Relaxed structures from a DFT study of interstitial H near the interface of nitrided SiO2 on the polar faces of 4H-SiC

They can include metastable forms and reference structures, such as a clean host or a free molecule. Learned potentials proposed many of the starting structures, and made any amorphous part.

A periodic cell (C83H4N13O62Si122, charge -1), relaxed in r2SCAN:
284
Lattice="11.0972 0 0 -0.4268 11.089 0 -0.4669 -0.38 26.8402" pbc="T T T"
C 7.981 0.708 0.562
C 2.036 2.063 0.711
C 3.298 7.283 0.727
C 0.185 7.948 0.689
C 10.13 2.939 0.812
N 5.009 1.385 0.94
C 1.209 5.067 0.88
C 6.323 6.573 0.914
N 8.367 8.8 0.91
N 5.405 9.564 0.898
N 10.544 10.973 0.914
N 7.097 3.621 1.012
N 4.195 4.303 0.979
N 9.235 5.828 1.021
N 2.453 10.251 0.95
Si 9.727 1.138 1.32
Si 5.063 7.817 1.319
Si 1.997 8.545 1.327
Si 10.031 9.289 1.312
Si 7.096 10.008 1.27
Si 1.581 0.327 1.368
Si 6.681 1.925 1.369
Si 3.769 2.608 1.366
Si 0.766 3.337 1.427
Si 8.768 4.145 1.44
Si 5.858 4.857 1.422
Si 2.946 5.521 1.441
Si 7.985 7.073 1.41
Si 4.147 10.755 1.378
Si -0.178 6.253 1.474
C 9.681 1.139 3.228
C 1.986 8.505 3.237
C 10.124 9.248 3.229
C 7.125 10.036 3.207
C 1.579 0.387 3.261
C 6.708 1.862 3.263
C 3.712 2.602 3.269
C 0.747 3.34 3.301
C 8.833 4.096 3.315
C 5.849 4.83 3.321
C 2.881 5.57 3.313
C -0.12 6.296 3.33
C 7.998 7.072 3.312
C 4.969 7.803 3.254
C 4.137 10.744 3.269
Si 6.274 0.147 3.889
Si 3.288 0.882 3.897
Si 0.299 1.612 3.889
Si 8.405 2.363 3.897
Si 5.427 3.106 3.906
Si 2.455 3.838 3.919
Si 10.546 4.569 3.927
Si 7.552 5.343 3.926
Si 4.587 6.077 3.917
Si 1.59 6.794 3.912
Si 9.689 7.546 3.921
Si 6.694 8.298 3.874
Si 3.702 9.017 3.885
Si 0.72 9.745 3.877
Si 8.833 10.492 3.856
C 6.274 0.144 5.797
C 3.289 0.883 5.798
C 0.3 1.615 5.787
C 8.412 2.358 5.796
C 5.431 3.098 5.804
C 2.447 3.841 5.809
C 10.551 4.577 5.813
C 7.559 5.331 5.817
C 4.579 6.07 5.812
C 1.589 6.8 5.81
C 9.695 7.546 5.814
C 6.696 8.29 5.791
C 3.703 9.018 5.798
C 0.727 9.746 5.783
C 8.836 10.487 5.769
Si 1.581 0.379 6.401
Si 9.689 1.117 6.398
Si 6.706 1.866 6.421
Si 3.728 2.608 6.416
Si 0.736 3.343 6.412
Si 8.833 4.092 6.41
Si 5.853 4.831 6.424
Si 2.877 5.571 6.419
Si -0.125 6.312 6.417
Si 7.981 7.058 6.422
Si 4.992 7.793 6.422
Si 2.005 8.523 6.429
Si 10.119 9.266 6.417
Si 7.128 10.005 6.412
Si 4.139 10.739 6.42
C 1.585 0.373 8.288
C 9.692 1.112 8.284
C 6.709 1.87 8.317
C 3.734 2.611 8.3
C 0.737 3.344 8.299
C 8.83 4.096 8.289
C 5.85 4.829 8.32
C 2.878 5.57 8.305
C -0.131 6.315 8.3
C 7.984 7.052 8.323
C 4.994 7.786 8.321
C 2.005 8.519 8.333
C 10.121 9.269 8.317
C 7.129 10.003 8.313
C 4.141 10.737 8.322
Si -0.115 -0.097 8.939
Si 7.989 0.637 8.939
Si 5 1.375 8.944
Si 2.036 2.087 8.892
Si 10.095 2.846 8.873
Si 7.134 3.601 8.94
Si 1.165 5.102 8.896
Si 9.27 5.812 8.938
Si 6.274 6.554 8.948
Si 8.414 8.78 8.945
Si 4.147 4.335 8.951
Si 3.29 7.287 8.96
Si 0.293 8.029 8.957
Si 5.422 9.503 8.951
Si 2.431 10.244 8.957
C 10.089 2.843 10.727
C -0.107 -0.089 10.849
C 7.992 0.64 10.841
C 4.996 1.375 10.842
C 2.047 2.076 10.757
C 7.142 3.605 10.84
C 1.168 5.113 10.761
C 9.274 5.808 10.845
C 6.279 6.552 10.849
C 8.419 8.786 10.844
C 4.151 4.336 10.863
C 3.283 7.278 10.871
C 0.282 8.025 10.87
C 5.418 9.492 10.855
C 2.426 10.238 10.872
Si 0.735 3.342 11.161
Si 9.712 1.151 11.446
Si 6.704 1.88 11.447
Si 8.869 4.071 11.446
Si 7.994 7.055 11.445
Si 1.592 0.402 11.505
Si 3.708 2.609 11.466
Si 5.869 4.83 11.484
Si 2.848 5.548 11.493
Si -0.118 6.284 11.495
Si 4.99 7.758 11.498
Si 1.988 8.504 11.491
Si 10.122 9.289 11.484
Si 7.125 10.006 11.462
Si 4.144 10.734 11.464
C 0.737 3.335 12.887
C 9.73 1.178 13.349
C 6.69 1.89 13.318
C 8.004 7.065 13.313
C 3.693 2.619 13.377
C 8.906 4.057 13.37
C 5.909 4.838 13.403
C 2.829 5.51 13.431
C 4.974 7.728 13.424
C 1.974 8.495 13.377
C 10.118 9.321 13.398
C 7.117 10.014 13.352
C 4.143 10.719 13.355
C 1.595 0.424 13.498
C -0.123 6.261 13.453
Si 6.263 0.164 13.949
Si 0.363 1.846 13.91
Si 8.41 2.365 13.939
Si 2.218 3.744 13.898
Si -0.369 4.391 13.913
Si 7.667 5.338 13.936
Si 3.691 8.991 13.932
Si 3.337 0.893 14.001
Si 5.428 3.132 13.994
Si 9.683 7.592 13.967
Si 6.704 8.269 13.982
Si 8.81 10.561 13.96
Si 4.553 5.968 14.061
Si 1.574 6.742 14.082
Si 0.726 9.752 14.077
C 0.742 3.308 15.209
H 6.715 8.263 15.463
O 3.635 0.967 15.626
O 8.389 2.198 15.581
O 7.958 5.463 15.552
O 3.502 8.954 15.557
O 8.559 10.746 15.599
N 6.308 0.407 15.694
O 4.54 5.674 15.702
N 9.516 7.791 15.681
N 5.38 3.1 15.757
N 0.753 9.44 15.827
N 1.647 6.807 15.858
Si 7.924 0.761 16.212
Si 5.057 1.456 16.282
H 0.728 3.283 16.298
Si 2.151 8.446 16.298
Si 8.99 6.338 16.443
Si 5.007 4.491 16.736
O 10.362 5.46 16.71
Si -0.603 8.787 16.708
Si 0.63 6.262 17.169
O 6.108 5.188 17.712
O 8.205 6.802 17.748
O 0.054 7.69 17.723
O 7.911 0.884 17.792
O 3.915 3.908 17.83
O 2.626 8.425 17.821
O 9.794 9.702 17.841
O 4.882 1.475 17.89
Si 6.859 6.367 18.522
O 1.215 5.661 18.578
Si 3.994 2.555 18.736
O 5.94 7.691 18.702
O 0.262 0.669 18.884
O 2.506 1.989 18.997
Si 10.011 10.464 19.247
Si 7.618 0.388 19.297
O 6.006 10.361 19.321
Si 2.475 8.858 19.357
O 2.062 10.421 19.35
Si 1.717 0.735 19.603
Si 5.534 8.857 19.759
O 8.557 10.799 19.787
O 7.428 5.814 19.918
O 10.151 6.152 19.97
Si 0.686 6.375 19.985
O 3.943 8.79 20.02
O 1.426 7.842 20.067
O 7.435 1.729 20.173
O 4.708 2.725 20.157
O -0.38 9.796 20.583
Si 8.822 5.534 20.697
O 8.858 3.914 20.905
O 6.26 8.487 21.144
O 1.444 0.822 21.209
Si 7.881 2.712 21.397
O 1.143 5.69 21.374
Si 5.081 2.469 21.704
Si 0.212 10.643 21.866
O 6.464 3.288 21.975
O 5.442 0.94 22.13
O 8.73 6.275 22.11
O 7.553 10.53 22.147
O 8.677 1.88 22.54
Si 6.661 9.239 22.505
O 3.764 2.822 22.553
O 10.517 0.04 22.781
O 1.246 9.852 22.833
Si 8.969 0.359 23.027
Si 1.251 5.733 22.987
O 6.34 5.934 23.13
Si 7.771 6.671 23.334
O 5.356 9.734 23.315
O 1.664 4.229 23.387
O 7.542 8.263 23.393
O 2.376 6.784 23.474
Si 5.294 0.163 23.551
Si 3.047 3.529 23.813
O -0.108 6.126 23.752
O 3.734 0.142 23.883
O 4.108 4.649 24.225
Si 2.06 10.266 24.19
Si 5.354 5.659 24.402
O 8.619 0.003 24.582
O 8.568 6.419 24.704
O 4.671 7.127 24.704
O 6.142 0.847 24.769
Si 3.079 7.393 24.8
O 2.647 8.946 24.894
O 2.603 2.504 24.99
Si 10.07 6.024 25.085
O 1.54 0.066 25.154
O -0.074 2.092 25.219
O 8.268 2.348 25.36
Si 7.594 0.855 25.531
O 9.997 4.44 25.464
O 6.312 5.03 25.496
Si 1.42 1.609 25.673
Si 9.731 2.887 25.832
O 2.561 6.642 26.148
O -0.378 7.142 26.113
H 6.217 5.589 26.359
H 0.791 4.7 26.631

A periodic cell (C83H4N13O62Si122, charge -1), relaxed in r2SCAN:
284
Lattice="11.0972 0 0 -0.4268 11.089 0 -0.4669 -0.38 26.8402" pbc="T T T"
C 7.982 0.71 0.562
C 2.036 2.059 0.712
C 3.287 7.285 0.737
C 0.176 7.948 0.692
C 10.134 2.934 0.814
N 5.009 1.388 0.937
C 1.206 5.065 0.879
C 6.315 6.59 0.867
N 8.365 8.808 0.902
N 5.402 9.572 0.893
N 10.544 10.973 0.914
N 7.107 3.619 1.009
N 4.191 4.306 0.962
N 9.226 5.82 1.001
N 2.45 10.249 0.951
Si 9.728 1.135 1.323
Si 5.067 7.816 1.304
Si 1.992 8.546 1.333
Si 10.025 9.29 1.314
Si 7.092 10.01 1.266
Si 1.58 0.325 1.372
Si 6.681 1.928 1.367
Si 3.771 2.613 1.361
Si 0.768 3.335 1.429
Si 8.771 4.137 1.448
Si 5.865 4.882 1.366
Si 2.944 5.52 1.439
Si 7.961 7.075 1.381
Si 4.146 10.757 1.376
Si -0.185 6.25 1.47
C 9.68 1.14 3.229
C 4.962 7.808 3.247
C 1.979 8.508 3.239
C 10.12 9.25 3.228
C 7.122 10.038 3.203
C 1.577 0.388 3.263
C 6.706 1.865 3.26
C 3.711 2.606 3.264
C 0.746 3.34 3.301
C 8.833 4.096 3.316
C 5.849 4.838 3.292
C 2.878 5.571 3.31
C -0.126 6.296 3.325
C 7.995 7.073 3.295
C 4.133 10.747 3.267
Si 6.271 0.149 3.886
Si 3.287 0.886 3.895
Si 0.297 1.613 3.89
Si 8.403 2.364 3.896
Si 5.427 3.116 3.893
Si 2.454 3.84 3.917
Si 10.545 4.571 3.927
Si 7.545 5.348 3.913
Si 4.588 6.08 3.904
Si 1.587 6.795 3.908
Si 9.682 7.546 3.913
Si 6.689 8.298 3.863
Si 3.699 9.019 3.883
Si 0.715 9.747 3.879
Si 8.829 10.492 3.855
C 6.272 0.146 5.795
C 3.287 0.887 5.796
C 0.297 1.617 5.787
C 8.41 2.36 5.795
C 5.43 3.103 5.795
C 2.446 3.843 5.807
C 10.549 4.579 5.812
C 7.556 5.334 5.808
C 4.578 6.072 5.804
C 1.586 6.801 5.807
C 9.692 7.548 5.809
C 6.694 8.292 5.784
C 3.7 9.021 5.796
C 0.723 9.748 5.784
C 8.833 10.489 5.767
Si 1.58 0.381 6.4
Si 9.687 1.119 6.396
Si 6.703 1.87 6.416
Si 3.728 2.612 6.412
Si 0.735 3.345 6.41
Si 8.83 4.096 6.405
Si 5.851 4.834 6.418
Si 2.876 5.574 6.415
Si -0.128 6.315 6.414
Si 7.978 7.059 6.416
Si 4.99 7.795 6.416
Si 2.003 8.525 6.427
Si 10.116 9.267 6.415
Si 7.125 10.006 6.409
Si 4.136 10.741 6.418
C 1.584 0.376 8.287
C 9.69 1.115 8.282
C 6.707 1.873 8.314
C 3.733 2.614 8.298
C 0.736 3.346 8.298
C 8.828 4.099 8.286
C 5.849 4.831 8.317
C 2.877 5.572 8.302
C -0.132 6.318 8.298
C 7.982 7.054 8.319
C 4.992 7.788 8.318
C 2.003 8.521 8.332
C 10.119 9.271 8.316
C 7.127 10.005 8.311
C 4.139 10.739 8.321
Si -0.117 -0.095 8.937
Si 7.986 0.639 8.937
Si 4.998 1.378 8.941
Si 2.035 2.09 8.89
Si 10.093 2.848 8.871
Si 7.131 3.603 8.937
Si 4.146 4.338 8.948
Si 1.164 5.105 8.894
Si 9.268 5.815 8.935
Si 6.273 6.557 8.945
Si 8.412 8.782 8.943
Si 5.42 9.505 8.948
Si 3.288 7.29 8.957
Si 0.291 8.032 8.956
Si 2.43 10.246 8.956
C 10.088 2.846 10.726
C -0.108 -0.087 10.848
C 7.99 0.643 10.84
C 4.995 1.377 10.841
C 2.046 2.079 10.756
C 7.14 3.607 10.838
C 1.167 5.116 10.76
C 9.273 5.81 10.844
C 6.278 6.555 10.848
C 8.417 8.789 10.843
C 4.149 4.339 10.863
C 3.282 7.281 10.87
C 0.281 8.028 10.87
C 5.417 9.494 10.854
C 2.425 10.24 10.872
Si 0.734 3.344 11.159
Si 9.711 1.154 11.444
Si 6.703 1.883 11.446
Si 8.867 4.074 11.444
Si 7.993 7.057 11.444
Si 1.591 0.405 11.504
Si 3.707 2.611 11.465
Si 5.868 4.832 11.483
Si 2.847 5.551 11.492
Si -0.119 6.286 11.494
Si 4.989 7.761 11.497
Si 1.987 8.506 11.491
Si 10.12 9.291 11.483
Si 7.123 10.008 11.46
Si 4.143 10.736 11.464
C 0.737 3.338 12.886
C 9.728 1.18 13.349
C 6.689 1.892 13.319
C 8.003 7.068 13.314
C 3.692 2.621 13.377
C 8.905 4.059 13.37
C 5.909 4.841 13.404
C 2.828 5.512 13.433
C 4.973 7.73 13.424
C 1.974 8.496 13.379
C 10.118 9.323 13.399
C 7.116 10.017 13.351
C 4.142 10.721 13.356
C 1.594 0.426 13.498
C -0.124 6.263 13.454
Si 6.262 0.167 13.949
Si 0.362 1.848 13.909
Si 8.409 2.367 13.939
Si 2.217 3.746 13.898
Si -0.37 4.393 13.911
Si 7.667 5.341 13.936
Si 3.691 8.993 13.933
Si 3.336 0.896 14.003
Si 5.427 3.135 13.994
Si 9.682 7.594 13.968
Si 6.703 8.272 13.981
Si 8.809 10.563 13.96
Si 4.553 5.97 14.061
Si 1.574 6.744 14.085
Si 0.726 9.754 14.078
C 0.741 3.311 15.208
H 6.715 8.265 15.463
O 3.636 0.97 15.628
O 8.388 2.199 15.582
O 7.961 5.465 15.552
O 3.502 8.955 15.559
O 8.558 10.748 15.599
N 6.307 0.409 15.695
O 4.543 5.678 15.704
N 9.518 7.793 15.683
N 5.38 3.103 15.758
N 0.754 9.442 15.829
N 1.647 6.809 15.864
Si 7.924 0.762 16.211
Si 5.057 1.459 16.285
H 0.726 3.285 16.297
Si 2.152 8.449 16.301
Si 8.993 6.339 16.444
Si 5.008 4.494 16.737
O 10.364 5.462 16.717
Si -0.601 8.79 16.71
Si 0.63 6.265 17.176
O 6.112 5.189 17.713
O 0.054 7.695 17.729
O 7.911 0.881 17.793
O 3.92 3.913 17.836
O 8.212 6.799 17.753
O 2.628 8.431 17.825
O 9.797 9.708 17.843
O 4.886 1.481 17.894
Si 6.865 6.365 18.524
O 1.206 5.667 18.591
Si 4.003 2.562 18.744
O 5.95 7.691 18.712
O 0.278 0.669 18.888
O 2.515 1.994 19.01
Si 10.021 10.468 19.249
Si 7.625 0.389 19.3
O 6.018 10.357 19.335
Si 2.485 8.861 19.362
O 2.08 10.426 19.363
Si 1.73 0.737 19.612
O 8.996 -0.277 19.79
Si 5.545 8.853 19.771
O 7.431 5.811 19.924
O 10.149 6.174 20.002
Si 0.688 6.386 19.998
O 3.954 8.786 20.026
O 1.434 7.849 20.074
O 7.437 1.731 20.174
O 4.713 2.737 20.168
O -0.373 9.798 20.587
Si 8.822 5.531 20.705
O 8.877 3.909 20.893
O 1.453 0.822 21.218
O 6.27 8.48 21.159
Si 7.895 2.713 21.393
O 1.148 5.704 21.388
Si 5.096 2.492 21.715
Si 0.221 10.64 21.872
O 6.485 3.308 21.971
O 5.451 0.962 22.142
O 8.695 6.238 22.135
O 7.57 10.529 22.146
O 8.689 1.882 22.538
Si 6.679 9.242 22.514
O 3.795 2.876 22.575
O 10.528 0.039 22.79
O 1.253 9.843 22.835
Si 8.98 0.363 23.031
Si 1.25 5.741 23.001
O 6.312 5.958 23.239
O 5.374 9.742 23.32
O 1.653 4.232 23.399
Si 7.755 6.671 23.356
O 7.571 8.266 23.402
O 2.386 6.779 23.496
Si 5.301 0.17 23.555
Si 3.034 3.532 23.836
O -0.121 6.139 23.754
O 3.738 0.143 23.871
Si 2.073 10.258 24.19
O 4.055 4.659 24.322
Si 5.334 5.616 24.503
O 8.619 0.006 24.582
O 8.528 6.356 24.737
O 6.142 0.851 24.777
O 4.676 7.089 24.817
Si 3.081 7.382 24.831
O 2.683 8.945 24.888
O 2.592 2.48 24.982
Si 10.066 6.014 25.094
O 1.548 0.046 25.159
O -0.075 2.07 25.217
O 8.274 2.349 25.36
Si 7.595 0.857 25.537
O 10.006 4.425 25.455
O 6.243 4.684 25.451
Si 1.418 1.588 25.678
Si 9.741 2.872 25.837
H 7.036 5.088 25.815
O -0.405 7.146 26.112
O 2.503 6.655 26.162
H 0.793 4.695 26.629

A periodic cell (C83H4N13O62Si122, charge +1), relaxed in r2SCAN:
284
Lattice="11.0972 0 0 -0.4268 11.089 0 -0.4669 -0.38 26.8402" pbc="T T T"
C 7.99 0.702 0.542
C 2.021 2.063 0.711
C 6.353 6.491 0.748
C 3.267 7.278 0.685
C 0.21 7.946 0.68
C 10.128 2.941 0.791
N 5.407 9.564 0.781
N 4.993 1.38 0.923
C 1.21 5.056 0.861
N 8.388 8.784 0.882
N 2.44 10.257 0.943
N 10.542 10.973 0.894
N 7.093 3.596 0.969
N 4.19 4.285 0.971
N 9.25 5.821 1.004
Si 9.737 1.145 1.31
Si 5.006 7.746 1.298
Si 1.986 8.546 1.34
Si 10.066 9.288 1.299
Si 7.198 10.033 1.283
Si 1.561 0.337 1.362
Si 6.682 1.901 1.359
Si 3.742 2.601 1.364
Si 0.758 3.333 1.427
Si 8.779 4.131 1.431
Si 5.842 4.757 1.442
Si 2.931 5.501 1.433
Si 8.057 7.065 1.41
Si 4.065 10.823 1.399
Si -0.158 6.247 1.466
C 1.575 0.378 3.248
C 9.681 1.133 3.21
C 6.707 1.854 3.242
C 4.993 7.777 3.183
C 1.989 8.496 3.228
C 10.125 9.238 3.207
C 7.116 10.025 3.173
C 4.149 10.723 3.245
C 3.71 2.59 3.257
C 0.743 3.333 3.291
C 8.829 4.086 3.295
C 5.855 4.825 3.301
C 2.88 5.562 3.294
C -0.121 6.286 3.314
C 7.98 7.055 3.276
Si 8.843 10.488 3.849
Si 6.277 0.146 3.886
Si 3.279 0.874 3.898
Si 0.298 1.606 3.891
Si 8.407 2.354 3.894
Si 5.423 3.088 3.906
Si 2.448 3.826 3.92
Si 10.545 4.56 3.926
Si 7.557 5.324 3.926
Si 4.579 6.052 3.91
Si 1.586 6.783 3.914
Si 9.692 7.536 3.91
Si 6.704 8.289 3.863
Si 3.7 8.999 3.869
Si 0.719 9.739 3.88
C 8.832 10.478 5.747
C 6.275 0.135 5.777
C 3.291 0.87 5.783
C 0.299 1.605 5.777
C 8.411 2.35 5.781
C 5.431 3.092 5.788
C 2.447 3.832 5.797
C 10.547 4.567 5.801
C 7.557 5.323 5.801
C 4.58 6.064 5.788
C 1.586 6.789 5.797
C 9.687 7.535 5.79
C 6.693 8.281 5.762
C 3.711 9.001 5.766
C 0.725 9.735 5.771
Si 1.579 0.368 6.403
Si 9.688 1.109 6.397
Si 6.707 1.859 6.421
Si 3.727 2.599 6.417
Si 0.734 3.334 6.414
Si 8.833 4.083 6.412
Si 5.852 4.822 6.426
Si 2.874 5.562 6.42
Si -0.129 6.302 6.415
Si 7.979 7.048 6.421
Si 4.993 7.782 6.421
Si 2.005 8.511 6.426
Si 10.116 9.256 6.414
Si 7.127 9.996 6.409
Si 4.141 10.726 6.416
C 1.585 0.365 8.278
C 9.689 1.103 8.272
C 6.706 1.861 8.305
C 3.732 2.602 8.289
C 0.736 3.336 8.289
C 8.827 4.088 8.279
C 5.847 4.821 8.308
C 2.878 5.562 8.293
C -0.133 6.308 8.287
C 7.98 7.045 8.309
C 4.992 7.778 8.306
C 2.006 8.511 8.318
C 10.118 9.261 8.303
C 7.126 9.994 8.297
C 4.14 10.726 8.307
Si -0.117 -0.105 8.939
Si 7.986 0.629 8.938
Si 4.997 1.366 8.943
Si 2.034 2.079 8.893
Si 10.093 2.838 8.872
Si 7.131 3.592 8.94
Si 1.163 5.095 8.895
Si 9.267 5.805 8.937
Si 6.272 6.546 8.948
Si 8.412 8.772 8.944
Si 5.42 9.495 8.95
Si 4.144 4.326 8.953
Si 3.288 7.279 8.96
Si 0.291 8.022 8.955
Si 2.43 10.236 8.958
C 10.086 2.837 10.719
C -0.109 -0.096 10.841
C 7.988 0.634 10.832
C 4.993 1.367 10.835
C 2.045 2.069 10.751
C 7.138 3.598 10.832
C 1.165 5.107 10.754
C 9.271 5.802 10.836
C 6.275 6.546 10.84
C 8.415 8.78 10.835
C 5.415 9.485 10.847
C 4.147 4.329 10.858
C 3.28 7.271 10.864
C 0.28 8.019 10.861
C 2.424 10.231 10.866
Si 0.732 3.335 11.161
Si 9.71 1.145 11.444
Si 6.7 1.873 11.449
Si 8.866 4.065 11.446
Si 7.99 7.049 11.444
Si 1.59 0.396 11.509
Si 3.705 2.601 11.47
Si 5.865 4.823 11.486
Si 2.845 5.541 11.497
Si -0.12 6.278 11.496
Si 4.987 7.753 11.499
Si 1.985 8.497 11.494
Si 10.119 9.282 11.483
Si 7.12 10 11.462
Si 4.141 10.728 11.47
C 0.735 3.33 12.884
C 9.726 1.173 13.341
C 6.685 1.886 13.317
C 7.999 7.06 13.307
C 7.111 10.011 13.348
C 3.69 2.612 13.378
C 8.902 4.053 13.364
C 5.905 4.834 13.399
C 2.826 5.505 13.433
C -0.127 6.255 13.449
C 4.97 7.725 13.419
C 1.969 8.488 13.377
C 10.114 9.315 13.392
C 4.138 10.714 13.358
C 1.593 0.418 13.499
Si 0.359 1.841 13.909
Si 8.407 2.361 13.936
Si 2.214 3.738 13.9
Si -0.373 4.385 13.912
Si 7.663 5.334 13.934
Si 3.686 8.986 13.936
Si 6.257 0.162 13.957
Si 3.335 0.89 14.017
Si 5.423 3.13 13.999
Si 9.678 7.586 13.966
Si 6.7 8.265 13.98
Si 8.806 10.555 13.955
Si 4.553 5.966 14.063
Si 1.569 6.735 14.09
Si 0.72 9.746 14.079
C 0.737 3.302 15.206
O 7.952 5.459 15.549
H 6.71 8.258 15.461
O 3.64 0.971 15.642
O 8.391 2.194 15.576
O 3.492 8.947 15.56
O 8.556 10.74 15.591
N 6.303 0.412 15.702
O 4.553 5.685 15.704
N 9.507 7.783 15.678
N 5.376 3.107 15.76
N 0.741 9.433 15.827
N 1.637 6.801 15.868
Si 7.926 0.756 16.205
Si 5.059 1.468 16.305
H 0.722 3.276 16.295
Si 2.139 8.443 16.302
Si 8.989 6.326 16.441
Si 5.013 4.501 16.74
O 10.361 5.45 16.705
Si -0.618 8.783 16.708
Si 0.615 6.261 17.182
O 6.126 5.178 17.721
O 0.034 7.69 17.733
O 7.923 0.869 17.786
O 3.918 3.938 17.842
O 8.231 6.776 17.767
O 2.602 8.425 17.829
O 9.768 9.701 17.837
O 4.908 1.521 17.923
Si 6.878 6.353 18.53
O 1.164 5.66 18.61
O 5.963 7.681 18.701
Si 4.002 2.598 18.764
O 0.284 0.661 18.853
O 2.522 1.999 18.996
Si 10.015 10.475 19.229
Si 7.628 0.386 19.289
O 6.031 10.346 19.344
Si 2.475 8.859 19.364
O 2.079 10.426 19.379
Si 1.73 0.744 19.586
Si 5.538 8.841 19.75
O 9.007 -0.245 19.808
O 7.436 5.812 19.943
Si 0.687 6.384 20.02
O 3.95 8.78 20.01
O 10.146 6.225 20.125
O 1.438 7.842 20.101
O 7.418 1.735 20.155
O 4.641 2.821 20.227
O -0.374 9.801 20.567
Si 8.809 5.527 20.749
O 8.937 3.9 20.873
O 1.432 0.85 21.193
O 6.226 8.448 21.158
Si 7.933 2.714 21.349
O 1.2 5.656 21.386
Si 5.14 2.622 21.744
Si 0.216 10.658 21.833
O 6.563 3.38 21.929
O 5.436 1.073 22.158
O 8.571 6.142 22.221
O 7.583 10.444 22.168
O 8.676 1.844 22.507
Si 6.609 9.213 22.507
O 10.533 0.023 22.787
O 4.001 3.123 22.765
O 1.265 9.884 22.81
Si 8.982 0.331 22.997
Si 1.3 5.781 22.984
O 5.314 9.805 23.277
O 2.379 6.906 23.442
Si 5.279 0.239 23.53
O 1.825 4.37 23.546
Si 7.727 6.624 23.484
O 7.35 8.182 23.467
O 6.37 5.748 23.656
O -0.082 6.148 23.732
O 3.722 0.216 23.887
Si 3.182 3.666 24.033
Si 2.034 10.351 24.16
O 8.631 0.02 24.572
O 6.133 0.857 24.793
O 4.179 4.706 24.782
Si 5.294 5.866 24.838
O 8.628 6.521 24.806
O 4.586 7.34 24.814
Si 2.973 7.512 24.8
O 2.581 9.056 24.954
O 1.509 0.127 25.134
O 2.65 2.539 25.071
Si 10.127 6.056 25.081
O -0.057 2.155 25.202
O 8.263 2.381 25.349
Si 7.607 0.876 25.497
O 9.994 4.473 25.456
Si 1.423 1.654 25.67
Si 9.736 2.917 25.809
O 2.481 6.688 26.123
O -0.298 7.155 26.114
O 6.148 5.825 26.209
H 0.79 4.682 26.611
H 4.907 9.187 26.593
